Relaxed structures: P6/mmm VB2(10-11) on Cmc21 Bi2GeO5(110)

8 cells of VB2(10-11) on 2 of Bi2GeO5(110), with [2-1-1-3] along [1-10]; the film is strained by −2.1% and −4.2% in the plane and +1.4% along its normal. The learned potential PET-MAD placed the film on the substrate, for up to three pairs of terminations. DFT then relaxed up to 6 Å on each side of the interface, with the rest of the substrate held and the rest of the film rigid, and the same atoms of each slab alone.

The interface (96 B, 32 Bi, 16 Ge, 80 O and 48 V atoms), relaxed in r2SCAN+rVV10:
272
Lattice="0 8.3015 0 -10.712 0 0 0 0 46.08" pbc="T T F"
Bi -5.737 4.072 6.769
Bi -0.381 4.072 6.769
O -7.236 5.552 7.143
O -1.88 5.552 7.143
O -6.925 2.497 7.352
O -1.569 2.497 7.352
O -10.011 3.326 8.38
O -4.655 3.326 8.38
Ge -7.722 6.582 8.456
Ge -2.366 6.582 8.456
O -7.523 8.277 8.451
O -2.167 8.277 8.451
Bi -5.618 1.25 8.573
Bi -0.262 1.25 8.573
O -9.46 6.256 8.762
O -4.104 6.256 8.762
Bi -8.236 3.513 9.845
Bi -2.881 3.513 9.845
O -6.805 5.916 9.855
O -1.449 5.916 9.855
Ge -10.435 6.038 10.253
Ge -5.079 6.038 10.253
O -6.565 1.88 10.371
O -1.209 1.88 10.371
O -9.26 1.786 10.569
O -3.904 1.786 10.569
O -9.917 4.546 10.946
O -4.561 4.546 10.946
O -10.255 7.396 11.304
O -4.899 7.396 11.304
Bi -8.047 0.076 11.437
Bi -2.691 0.076 11.437
Bi -5.362 2.529 12.115
Bi -0.006 2.529 12.115
O -7.582 3.69 12.149
O -2.226 3.69 12.149
O -6.573 0.833 13.007
O -1.217 0.833 13.007
O -9.251 0.799 13.106
O -3.895 0.799 13.106
O -7.582 6.559 13.153
O -2.226 6.559 13.153
Ge -7.868 4.867 13.386
Ge -2.512 4.867 13.386
Bi -10.695 7.514 13.794
Bi -5.339 7.514 13.794
O -9.58 4.69 13.891
O -4.224 4.69 13.891
O -6.902 4.366 14.819
O -1.546 4.366 14.819
Bi -8.017 1.542 14.916
Bi -2.661 1.542 14.916
Ge -10.546 4.189 15.325
Ge -5.19 4.189 15.325
O -10.26 2.497 15.558
O -4.904 2.497 15.558
O -6.573 8.257 15.605
O -1.217 8.257 15.605
O -9.251 8.222 15.703
O -3.895 8.222 15.703
O -10.26 5.366 16.562
O -4.904 5.366 16.562
Bi -8.017 6.513 16.656
Bi -2.661 6.513 16.656
Bi -10.695 0.732 17.231
Bi -5.339 0.732 17.231
O -7.582 1.878 17.325
O -2.226 1.878 17.325
O -6.573 7.324 18.183
O -1.217 7.324 18.183
O -7.582 4.748 18.329
O -2.226 4.748 18.329
O -9.251 7.289 18.282
O -3.895 7.289 18.282
Ge -7.868 3.056 18.562
Ge -2.512 3.056 18.562
Bi -10.695 5.703 18.97
Bi -5.339 5.703 18.97
O -9.58 2.879 19.067
O -4.224 2.879 19.067
O -6.902 2.554 19.995
O -1.546 2.554 19.995
Bi -8.017 8.032 20.092
Bi -2.661 8.032 20.092
Ge -10.546 2.378 20.501
Ge -5.19 2.378 20.501
O -10.26 0.685 20.734
O -4.904 0.685 20.734
O -6.573 6.446 20.781
O -1.217 6.446 20.781
O -9.251 6.411 20.88
O -3.895 6.411 20.88
O -10.303 3.605 21.703
O -4.88 3.566 21.707
Bi -2.65 4.739 21.76
Bi -8.066 4.706 21.9
Bi -10.71 7.237 22.424
Bi -5.343 7.246 22.404
O -2.22 0.019 22.455
O -7.506 0.014 22.57
O -1.24 5.538 23.341
O -7.845 2.882 23.363
O -3.872 5.416 23.42
O -6.555 5.54 23.398
O -2.013 2.787 23.531
O -9.181 5.532 23.633
Ge -2.4 1.113 23.785
Ge -7.894 1.213 23.755
Bi -5.327 3.833 24.191
Bi -0.035 3.88 24.159
O -4.107 1.054 24.287
O -9.456 0.648 24.41
O -1.396 0.299 25.039
O -6.765 1.163 25.164
Bi -2.787 6.075 25.207
Bi -7.684 6.247 25.238
O -5.354 7.068 25.444
Ge -5.172 0.47 25.622
O -6.757 4.451 25.797
O -1.28 4.642 25.804
Ge -10.543 0.621 25.857
O -3.984 4.444 25.893
O -10.614 2.276 26.41
Bi -8.171 2.954 26.579
Bi -2.468 2.986 26.606
O -9.128 4.958 26.931
O -10.096 7.626 26.892
O -4.648 1.324 27.017
B -9.419 5.149 28.295
B -6.78 0.101 28.741
B -1.401 6.288 28.736
B -9.432 1.162 28.835
B -1.431 2.148 28.845
B -4.065 3.225 28.836
B -6.784 4.247 28.793
B -4.077 7.341 28.787
V -4.875 1.065 29.05
V -10.24 7.329 28.997
B -0.23 5.208 29.135
B -5.661 7.28 29.138
B -8.32 0.036 29.235
V -2.205 0.008 29.221
B -0.289 1.063 29.25
V -7.571 2.126 29.209
V -10.251 3.126 29.221
B -5.64 3.153 29.239
V -2.2 4.157 29.224
V -4.886 5.216 29.204
B -2.956 6.234 29.193
V -7.559 6.252 29.208
B -8.351 4.232 29.345
B -2.977 2.098 29.364
B -0.632 0.086 30.694
B -3.334 1.119 30.734
B -5.987 2.17 30.696
B -8.685 3.229 30.733
B -0.611 4.284 30.693
B -3.316 5.302 30.717
B -6 6.342 30.691
B -8.695 7.351 30.674
V -6.774 0.093 31.077
V -9.451 1.133 31.108
V -1.41 2.171 31.098
V -4.093 3.206 31.106
V -6.767 4.257 31.078
V -9.444 5.291 31.108
V -1.401 6.319 31.077
V -4.093 7.361 31.084
B -2.169 0.09 31.409
B -4.864 1.126 31.397
B -7.53 2.171 31.391
B -10.215 3.222 31.426
B -2.164 4.251 31.391
B -4.857 5.295 31.404
B -7.531 6.337 31.407
B -10.211 7.354 31.38
B -5.235 0.105 32.712
B -7.908 1.144 32.711
B -10.589 2.185 32.722
B -2.551 3.223 32.714
B -5.232 4.262 32.718
B -7.91 5.298 32.712
B -10.588 6.336 32.715
B -2.554 7.367 32.713
V -0.645 0.107 33.069
V -3.324 1.139 33.075
V -6.001 2.181 33.069
V -8.675 3.219 33.072
V -0.643 4.261 33.073
V -3.319 5.299 33.06
V -6 6.338 33.068
V -8.676 7.377 33.063
B -6.766 0.111 33.389
B -9.444 1.149 33.389
B -1.41 2.187 33.389
B -4.088 3.224 33.389
B -6.766 4.262 33.389
B -9.444 5.3 33.389
B -1.41 6.337 33.389
B -4.088 7.375 33.389
B -9.819 0.121 34.704
B -1.785 1.159 34.704
B -4.463 2.197 34.704
B -7.141 3.235 34.704
B -9.819 4.272 34.704
B -1.785 5.31 34.704
B -4.463 6.348 34.704
B -7.141 7.385 34.704
V -5.229 0.123 35.04
V -7.907 1.161 35.04
V -10.585 2.199 35.04
V -2.551 3.236 35.04
V -5.229 4.274 35.04
V -7.907 5.312 35.04
V -10.585 6.349 35.04
V -2.551 7.387 35.04
B -0.638 0.129 35.37
B -3.316 1.167 35.37
B -5.994 2.205 35.37
B -8.672 3.242 35.37
B -0.638 4.28 35.37
B -3.316 5.318 35.37
B -5.994 6.355 35.37
B -8.672 7.393 35.37
B -3.689 0.144 36.686
B -6.367 1.182 36.686
B -9.046 2.22 36.686
B -1.012 3.257 36.686
B -3.689 4.295 36.686
B -6.367 5.333 36.686
B -9.046 6.37 36.686
B -1.012 7.408 36.686
V -9.812 0.144 36.984
V -1.778 1.182 36.984
V -4.457 2.22 36.984
V -7.134 3.257 36.984
V -9.812 4.295 36.984
V -1.778 5.333 36.984
V -4.457 6.37 36.984
V -7.134 7.408 36.984
B -5.227 0.134 37.36
B -7.905 1.171 37.36
B -10.583 2.209 37.36
B -2.549 3.247 37.36
B -5.227 4.284 37.36
B -7.905 5.322 37.36
B -10.583 6.36 37.36
B -2.549 7.397 37.36
B -8.252 0.219 38.862
V -3.659 0.225 38.868
V -6.337 1.263 38.868
B -0.218 1.257 38.862
V -9.015 2.3 38.868
B -2.896 2.295 38.862
B -5.574 3.332 38.862
V -0.981 3.338 38.868
B -8.252 4.37 38.862
V -3.659 4.376 38.868
V -6.337 5.414 38.868
B -0.218 5.408 38.862
B -2.896 6.446 38.862
V -9.015 6.451 38.868
B -5.574 7.483 38.862
V -0.981 7.489 38.868
B -9.815 0.148 39.34
B -1.781 1.186 39.34
B -4.459 2.224 39.34
B -7.137 3.261 39.34
B -9.815 4.299 39.34
B -1.781 5.337 39.34
B -4.459 6.375 39.34
B -7.137 7.412 39.34

The strained slab of P6/mmm VB2(10-11) alone (96 B and 48 V atoms), relaxed in r2SCAN+rVV10:
144
Lattice="0 8.3015 0 -10.712 0 0 0 0 24" pbc="T T F"
B -6.735 0.105 6.719
B -9.413 1.143 6.719
B -1.379 2.18 6.719
B -4.057 3.218 6.719
B -6.735 4.256 6.719
B -9.413 5.293 6.719
B -1.379 6.331 6.719
B -4.057 7.369 6.719
B -8.301 0.023 7.141
B -0.267 1.061 7.141
B -2.945 2.099 7.141
B -5.623 3.136 7.14
B -8.301 4.174 7.141
B -0.267 5.212 7.141
B -2.945 6.249 7.141
B -5.623 7.287 7.141
V -2.178 0.029 7.167
V -4.856 1.066 7.167
V -7.534 2.104 7.167
V -10.212 3.142 7.167
V -2.178 4.179 7.167
V -4.856 5.217 7.167
V -7.534 6.255 7.167
V -10.212 7.292 7.167
B -0.608 0.124 8.666
B -3.286 1.162 8.667
B -5.964 2.2 8.666
B -8.642 3.237 8.666
B -0.608 4.275 8.666
B -3.286 5.313 8.666
B -5.964 6.35 8.666
B -8.642 7.388 8.667
V -6.737 0.107 9.034
V -9.415 1.145 9.034
V -1.381 2.183 9.034
V -4.059 3.221 9.034
V -6.737 4.258 9.034
V -9.415 5.296 9.034
V -1.381 6.334 9.034
V -4.059 7.371 9.034
B -2.146 0.11 9.357
B -4.824 1.147 9.357
B -7.502 2.185 9.357
B -10.18 3.223 9.357
B -2.146 4.26 9.357
B -4.824 5.298 9.357
B -7.502 6.336 9.357
B -10.18 7.373 9.357
B -5.202 0.116 10.664
B -7.88 1.154 10.664
B -10.558 2.191 10.664
B -2.524 3.229 10.664
B -5.202 4.267 10.664
B -7.88 5.304 10.664
B -10.558 6.342 10.664
B -2.524 7.38 10.664
V -0.613 0.116 11.015
V -3.291 1.153 11.015
V -5.969 2.191 11.015
V -8.647 3.229 11.015
V -0.613 4.267 11.015
V -3.291 5.304 11.015
V -5.968 6.342 11.015
V -8.647 7.38 11.015
B -6.735 0.12 11.338
B -9.413 1.157 11.338
B -1.379 2.195 11.338
B -4.057 3.233 11.338
B -6.735 4.27 11.338
B -9.413 5.308 11.338
B -1.379 6.346 11.338
B -4.057 7.383 11.338
B -9.789 0.13 12.653
B -1.755 1.167 12.653
B -4.433 2.205 12.653
B -7.111 3.243 12.653
B -9.789 4.28 12.653
B -1.755 5.318 12.653
B -4.433 6.356 12.653
B -7.111 7.394 12.653
V -5.199 0.132 12.989
V -7.877 1.169 12.989
V -10.555 2.207 12.989
V -2.521 3.244 12.989
V -5.199 4.282 12.989
V -7.877 5.32 12.989
V -10.555 6.358 12.989
V -2.521 7.395 12.989
B -0.608 0.138 13.319
B -3.286 1.175 13.319
B -5.964 2.213 13.319
B -8.642 3.251 13.319
B -0.608 4.288 13.319
B -3.286 5.326 13.319
B -5.964 6.364 13.319
B -8.642 7.401 13.319
B -3.659 0.152 14.635
B -6.337 1.19 14.635
B -9.015 2.228 14.635
B -0.981 3.266 14.635
B -3.659 4.303 14.635
B -6.337 5.341 14.635
B -9.015 6.379 14.635
B -0.981 7.416 14.635
V -9.782 0.153 14.933
V -1.748 1.19 14.933
V -4.426 2.228 14.933
V -7.104 3.266 14.933
V -9.782 4.303 14.933
V -1.748 5.341 14.933
V -4.426 6.379 14.933
V -7.104 7.416 14.933
B -5.197 0.142 15.309
B -7.875 1.18 15.309
B -10.553 2.217 15.309
B -2.519 3.255 15.309
B -5.197 4.293 15.309
B -7.875 5.33 15.309
B -10.553 6.368 15.309
B -2.519 7.406 15.309
B -8.222 0.228 16.811
V -3.629 0.233 16.817
V -6.307 1.271 16.817
B -0.188 1.265 16.811
V -8.985 2.309 16.817
B -2.866 2.303 16.811
B -5.544 3.341 16.811
V -0.951 3.347 16.817
B -8.222 4.378 16.811
V -3.629 4.384 16.817
V -6.307 5.422 16.817
B -0.188 5.416 16.811
V -8.985 6.46 16.817
B -2.866 6.454 16.811
B -5.544 7.491 16.811
V -0.951 7.497 16.817
B -9.785 0.157 17.289
B -1.751 1.194 17.289
B -4.429 2.232 17.289
B -7.107 3.27 17.289
B -9.785 4.307 17.289
B -1.751 5.345 17.289
B -4.429 6.383 17.289
B -7.107 7.42 17.289
